Relaxed structures: P63/mmc Be(0001) on Pnma SrZrO3(010)

15 cells of Be(0001) on 2 of SrZrO3(010), with [7-2-50] along [101]; the film is strained by +2.3% and −0.8% in the plane and +0.1% along its normal. The learned potential PET-MAD placed the film on the substrate, for up to three pairs of terminations. DFT then relaxed up to 6 Å on each side of the interface, with the rest of the substrate held and the rest of the film rigid, and the same atoms of each slab alone.

The interface (Be90O60Sr20Zr20), relaxed in r2SCAN+rVV10:
190
Lattice="5.782 5.8258 0 -5.782 5.8258 0 0 0 43.2" pbc="T T F"
O -2.51 2.736 6.633
O -0.38 5.648 6.632
O 5.402 5.648 6.632
O -2.51 8.562 6.633
Sr -0.111 3.154 6.781
Sr -2.775 6.064 6.777
Sr 3.007 6.064 6.777
Sr -0.111 8.98 6.781
O 1.163 1.737 8.379
O -4.052 4.651 8.378
O 1.73 4.651 8.378
O 1.163 7.563 8.379
Zr 0.014 0.02 8.633
Zr -2.903 2.931 8.633
Zr 2.879 2.931 8.633
Zr 0.014 5.846 8.633
O -1.166 4.085 8.934
O -1.724 6.997 8.934
O 4.058 6.997 8.934
O -1.166 9.91 8.934
Sr -0.021 2.729 10.744
O 2.478 3.032 10.729
Sr -2.868 5.641 10.743
Sr 2.914 5.641 10.743
O -5.368 5.944 10.729
O 0.414 5.944 10.729
Sr -0.021 8.555 10.744
O 2.478 8.858 10.729
O -1.227 4.151 12.455
O -1.664 7.064 12.455
O 4.118 7.064 12.455
O -1.227 9.977 12.455
Zr 0 0 12.768
Zr -2.891 2.913 12.768
Zr 2.891 2.913 12.768
Zr 0 5.826 12.768
O 1.227 1.675 13.08
O -4.118 4.588 13.08
O 1.664 4.588 13.08
O 1.227 7.5 13.08
O -2.47 2.806 14.818
Sr 0.036 3.091 14.818
O -0.421 5.719 14.818
O 5.361 5.718 14.818
Sr -2.927 6.004 14.818
Sr 2.855 6.004 14.818
O -2.47 8.631 14.818
Sr 0.036 8.917 14.818
O 1.227 1.675 16.556
O -4.118 4.588 16.556
O 1.664 4.588 16.556
O 1.227 7.5 16.556
Zr 0 0 16.869
Zr -2.891 2.913 16.869
Zr 2.891 2.913 16.869
Zr 0 5.826 16.869
O -1.227 4.151 17.182
O -1.664 7.064 17.182
O 4.118 7.064 17.182
O -1.227 9.977 17.182
Sr -0.036 2.735 18.92
O 2.47 3.02 18.92
Sr -2.855 5.648 18.92
Sr 2.927 5.648 18.92
O -5.361 5.933 18.92
O 0.42 5.933 18.92
Sr -0.036 8.561 18.92
O 2.47 8.846 18.92
O -1.608 7.09 20.594
O 4.122 7.089 20.63
O -1.238 4.166 20.685
O -1.257 9.986 20.738
Zr 0 11.64 20.944
Zr 0.018 5.801 20.984
Zr -2.904 8.687 20.969
Zr 2.881 8.728 20.964
O 1.224 1.67 21.129
O -4.165 4.552 21.242
O 1.654 4.548 21.326
O 1.277 7.458 21.251
Sr -0.002 2.821 22.947
Sr -0.045 8.807 22.925
O -2.472 2.907 23.049
Sr -2.939 5.838 23.023
Sr 2.943 5.998 23.016
O 5.409 6.071 22.958
O -2.507 8.351 23.027
O -0.454 5.928 23.051
O 1.414 4.355 24.392
O 1.358 10.207 24.435
O -4.342 7.264 24.645
O 1.304 7.384 24.581
O -1.475 10.129 24.68
Zr 2.785 2.988 24.983
Zr 0.184 5.75 24.991
Zr -0.013 11.6 24.997
Zr 2.72 8.839 25.053
O -1.728 4.87 25.242
O 4.178 7.262 25.248
O -1.797 7.764 26.556
Be -1.779 4.877 26.816
Be 4.066 7.129 26.835
Be -2.974 7.125 27.543
Be -0.609 7.116 27.535
Be 0.578 1.27 27.633
Be -4.095 5.148 27.623
Be 2.824 5.167 27.593
Be 1.682 7.09 27.567
Be -1.775 9.118 27.559
Be -2.9 3.21 27.736
Be -0.61 3.22 27.7
Be 1.598 3.287 27.71
Be 0.486 5.179 27.683
Be 0.664 9.092 27.674
Be -0.583 11.055 27.697
Be -0.614 1.866 29.418
Be 1.717 1.912 29.432
Be 2.837 3.818 29.436
Be -2.901 5.789 29.364
Be -0.636 5.803 29.447
Be 1.675 5.777 29.429
Be 0.525 7.715 29.398
Be 2.842 7.699 29.449
Be -0.599 9.646 29.401
Be -1.763 3.777 29.507
Be 0.497 3.856 29.482
Be -5.22 5.779 29.47
Be 3.996 5.754 29.457
Be -1.773 7.7 29.502
Be 1.746 9.673 29.485
Be 0.555 1.264 31.245
Be -1.772 5.146 31.199
Be -4.083 5.152 31.247
Be 2.849 5.153 31.243
Be -2.929 7.097 31.243
Be -0.613 7.102 31.245
Be 1.678 7.092 31.244
Be 4.01 7.089 31.195
Be -1.779 9.046 31.22
Be 0.555 9.038 31.232
Be -0.61 10.983 31.246
Be -2.933 3.198 31.275
Be -0.613 3.195 31.27
Be 1.691 3.212 31.252
Be 0.539 5.155 31.26
Be -0.615 1.88 33.039
Be 1.698 1.88 33.039
Be -1.771 3.822 33.039
Be 0.542 3.822 33.039
Be 2.855 3.822 33.039
Be -5.24 5.764 33.039
Be -2.927 5.764 33.039
Be -0.615 5.764 33.039
Be 1.698 5.764 33.039
Be 4.011 5.764 33.039
Be -1.771 7.706 33.039
Be 0.542 7.706 33.039
Be 2.855 7.706 33.039
Be -0.615 9.648 33.039
Be 1.698 9.648 33.039
Be 0.54 1.259 34.824
Be -2.929 3.201 34.824
Be -0.616 3.201 34.824
Be 1.697 3.201 34.824
Be -4.085 5.143 34.824
Be -1.772 5.143 34.824
Be 0.54 5.143 34.824
Be 2.853 5.143 34.824
Be -2.929 7.085 34.824
Be -0.616 7.085 34.824
Be 1.697 7.085 34.824
Be 4.01 7.085 34.824
Be -1.772 9.027 34.824
Be 0.54 9.027 34.824
Be -0.616 10.969 34.824
Be -0.616 1.883 36.65
Be 1.697 1.883 36.65
Be -1.772 3.825 36.65
Be 0.54 3.825 36.65
Be 2.853 3.825 36.65
Be -5.242 5.767 36.65
Be -2.929 5.767 36.65
Be -0.616 5.767 36.65
Be 1.697 5.767 36.65
Be 4.01 5.767 36.65
Be -1.772 7.709 36.65
Be 0.54 7.709 36.65
Be 2.853 7.709 36.65
Be -0.616 9.651 36.65
Be 1.697 9.651 36.65

The strained slab of P63/mmc Be(0001) alone (Be90), relaxed in r2SCAN+rVV10:
90
Lattice="5.782 5.8258 0 -5.782 5.8258 0 0 0 22.4" pbc="T T F"
Be 0.563 1.263 6.664
Be -2.906 3.205 6.664
Be -0.593 3.205 6.664
Be 1.719 3.205 6.664
Be -4.062 5.147 6.664
Be -1.75 5.147 6.664
Be 0.563 5.147 6.664
Be 2.876 5.147 6.664
Be -2.906 7.089 6.664
Be -0.593 7.089 6.664
Be 1.719 7.089 6.664
Be 4.032 7.089 6.664
Be -1.75 9.031 6.664
Be 0.563 9.031 6.664
Be -0.593 10.973 6.664
Be -0.593 1.869 8.497
Be 1.719 1.869 8.498
Be -1.75 3.811 8.498
Be 0.563 3.811 8.498
Be 2.876 3.811 8.498
Be -5.219 5.753 8.498
Be -2.906 5.753 8.498
Be -0.594 5.753 8.497
Be 1.719 5.753 8.498
Be 4.032 5.753 8.498
Be -1.75 7.695 8.498
Be 0.563 7.695 8.498
Be 2.876 7.695 8.498
Be -0.593 9.637 8.498
Be 1.719 9.637 8.498
Be 0.563 1.253 10.287
Be -2.906 3.195 10.287
Be -0.593 3.195 10.287
Be 1.719 3.195 10.288
Be -4.063 5.137 10.288
Be -1.75 5.137 10.287
Be 0.563 5.137 10.287
Be 2.876 5.137 10.288
Be -2.906 7.079 10.287
Be -0.593 7.079 10.287
Be 1.719 7.079 10.288
Be 4.032 7.079 10.287
Be -1.75 9.021 10.288
Be 0.563 9.021 10.288
Be -0.593 10.963 10.288
Be -0.593 1.866 12.089
Be 1.719 1.866 12.089
Be -1.75 3.808 12.089
Be 0.563 3.808 12.089
Be 2.876 3.808 12.089
Be -5.219 5.75 12.089
Be -2.906 5.75 12.089
Be -0.593 5.75 12.089
Be 1.719 5.75 12.089
Be 4.032 5.75 12.089
Be -1.75 7.692 12.089
Be 0.563 7.692 12.089
Be 2.876 7.692 12.089
Be -0.593 9.634 12.089
Be 1.719 9.634 12.089
Be 0.562 1.245 13.874
Be -2.908 3.187 13.874
Be -0.595 3.187 13.874
Be 1.718 3.187 13.874
Be -4.064 5.129 13.874
Be -1.751 5.129 13.874
Be 0.562 5.129 13.874
Be 2.874 5.129 13.874
Be -2.908 7.071 13.874
Be -0.595 7.071 13.874
Be 1.718 7.071 13.874
Be 4.031 7.071 13.874
Be -1.751 9.013 13.874
Be 0.562 9.013 13.874
Be -0.595 10.955 13.874
Be -0.595 1.869 15.7
Be 1.718 1.868 15.7
Be -1.751 3.81 15.7
Be 0.562 3.81 15.7
Be 2.874 3.81 15.7
Be -5.22 5.752 15.7
Be -2.908 5.752 15.7
Be -0.595 5.752 15.7
Be 1.718 5.752 15.7
Be 4.031 5.752 15.7
Be -1.751 7.694 15.7
Be 0.562 7.694 15.7
Be 2.874 7.694 15.7
Be -0.595 9.636 15.7
Be 1.718 9.636 15.7

The interface (Be90O60Sr20Zr20), relaxed in r2SCAN+rVV10:
190
Lattice="5.782 5.8258 0 -5.782 5.8258 0 0 0 44.8" pbc="T T F"
O -1.298 4.22 7.139
O -1.593 7.132 7.144
O 4.189 7.132 7.144
O -1.298 10.046 7.139
Zr -2.825 2.938 7.416
Zr -0.068 5.849 7.417
Zr 5.714 5.849 7.417
Zr -2.825 8.763 7.416
O 1.35 1.535 7.639
O -4.24 4.449 7.641
O 1.542 4.449 7.641
O 1.35 7.361 7.639
Sr 0.061 3.045 9.258
Sr -2.953 5.96 9.26
Sr 2.829 5.96 9.26
Sr 0.061 8.871 9.258
O -2.48 2.832 9.37
O -0.409 5.742 9.37
O 5.373 5.742 9.37
O -2.48 8.658 9.37
O 1.225 1.672 11.097
O -4.116 4.585 11.098
O 1.665 4.585 11.098
O 1.225 7.498 11.097
Zr 0.005 5.813 11.429
Zr -2.898 8.727 11.428
Zr 2.884 8.727 11.428
Zr 0.005 11.639 11.429
O -1.227 4.151 11.727
O -1.664 7.064 11.727
O 4.118 7.064 11.727
O -1.227 9.977 11.727
Sr -0.036 2.735 13.465
O 2.47 3.02 13.465
Sr -2.855 5.648 13.465
Sr 2.927 5.648 13.465
O -5.361 5.933 13.465
O 0.42 5.933 13.465
Sr -0.036 8.561 13.465
O 2.47 8.846 13.465
O -1.227 4.151 15.203
O -1.664 7.064 15.203
O 4.118 7.064 15.203
O -1.227 9.977 15.203
Zr 0 0 15.516
Zr -2.891 2.913 15.516
Zr 2.891 2.913 15.516
Zr 0 5.826 15.516
O 1.227 1.675 15.829
O -4.118 4.588 15.829
O 1.664 4.588 15.829
O 1.227 7.5 15.829
O -2.47 2.806 17.567
Sr 0.036 3.091 17.567
O -0.421 5.719 17.567
O 5.361 5.718 17.567
Sr -2.927 6.004 17.567
Sr 2.855 6.004 17.567
O -2.47 8.631 17.567
Sr 0.036 8.917 17.567
O 1.227 1.675 19.304
O -4.118 4.588 19.304
O 1.664 4.588 19.304
O 1.227 7.5 19.304
Zr 0 0 19.617
Zr -2.891 2.913 19.617
Zr 2.891 2.913 19.617
Zr 0 5.826 19.617
O -1.227 4.151 19.93
O -1.664 7.064 19.93
O 4.118 7.064 19.93
O -1.227 9.977 19.93
Sr 2.931 5.639 21.638
O -5.351 5.933 21.639
Sr -0.017 8.58 21.65
Sr -0.038 2.725 21.665
O 2.471 3.032 21.655
Sr -2.875 5.647 21.659
O 0.399 5.925 21.7
O 2.485 8.855 21.663
O 4.085 7.042 23.381
O -1.201 9.953 23.405
O -1.181 4.13 23.539
O -1.702 7.001 23.479
Zr -0.003 0.021 23.713
Zr 2.885 2.94 23.748
Zr 0.02 5.841 23.718
Zr 2.868 8.745 23.769
O 1.191 1.722 23.961
O -4.079 4.633 23.992
O 1.685 4.643 24.035
O 1.146 7.55 24.024
Sr -0.098 2.988 25.645
Sr -2.903 6.083 25.627
O -2.514 2.69 25.728
O 5.428 5.756 25.697
Sr 2.99 6.022 25.653
O -2.5 8.603 25.716
Sr -0.078 9.03 25.66
O -0.317 5.738 25.964
Be -0.203 5.866 27.447
Be 3.314 3.913 28.607
Be 3.313 7.776 28.589
Be -0.15 2.013 28.729
Be -3.637 3.922 28.653
Be -1.33 3.944 28.714
Be 1.013 3.928 28.711
Be -4.775 5.843 28.654
Be -2.508 5.842 28.732
Be 2.19 5.837 28.707
Be 4.464 5.846 28.668
Be -3.644 7.762 28.665
Be -1.29 7.758 28.663
Be 0.977 7.764 28.665
Be -0.152 9.696 28.746
Be -2.464 8.375 30.447
Be -0.16 0.632 30.48
Be -1.326 2.562 30.501
Be 1.006 2.565 30.519
Be -2.456 4.523 30.509
Be -0.156 4.463 30.527
Be 2.136 4.524 30.502
Be -3.625 6.438 30.525
Be -1.321 6.42 30.494
Be 1.008 6.425 30.485
Be 3.306 6.436 30.517
Be -0.154 8.345 30.512
Be 2.149 8.38 30.454
Be -1.313 10.328 30.497
Be 0.996 10.324 30.506
Be -0.16 1.94 32.294
Be -3.625 3.882 32.288
Be -1.319 3.873 32.306
Be 1.003 3.872 32.309
Be 3.308 3.883 32.28
Be -4.794 5.817 32.29
Be -2.473 5.818 32.313
Be -0.157 5.818 32.261
Be 2.156 5.817 32.311
Be 4.475 5.815 32.293
Be -3.62 7.756 32.29
Be -1.32 7.758 32.296
Be 1.005 7.76 32.3
Be 3.302 7.756 32.281
Be -0.158 9.691 32.295
Be -0.158 0.607 34.096
Be -1.315 2.549 34.096
Be 0.998 2.549 34.096
Be -2.471 4.491 34.096
Be -0.158 4.491 34.096
Be 2.155 4.491 34.096
Be -3.627 6.433 34.096
Be -1.315 6.433 34.096
Be 0.998 6.433 34.096
Be 3.311 6.433 34.096
Be -2.471 8.375 34.096
Be -0.158 8.375 34.096
Be 2.155 8.375 34.096
Be -1.315 10.317 34.096
Be 0.998 10.317 34.096
Be -0.159 1.928 35.882
Be -3.629 3.87 35.882
Be -1.316 3.87 35.882
Be 0.997 3.87 35.882
Be 3.31 3.87 35.882
Be -4.785 5.812 35.882
Be -2.472 5.812 35.882
Be -0.159 5.812 35.882
Be 2.153 5.812 35.882
Be 4.466 5.812 35.882
Be -3.629 7.754 35.882
Be -1.316 7.754 35.882
Be 0.997 7.754 35.882
Be 3.31 7.754 35.882
Be -0.159 9.696 35.882
Be -0.16 0.61 37.707
Be -1.316 2.552 37.707
Be 0.997 2.552 37.707
Be -2.472 4.494 37.707
Be -0.16 4.494 37.707
Be 2.153 4.494 37.707
Be -3.629 6.436 37.707
Be -1.316 6.436 37.707
Be 0.997 6.436 37.707
Be 3.31 6.436 37.707
Be -2.472 8.378 37.707
Be -0.16 8.377 37.707
Be 2.153 8.377 37.707
Be -1.316 10.319 37.707
Be 0.997 10.319 37.707
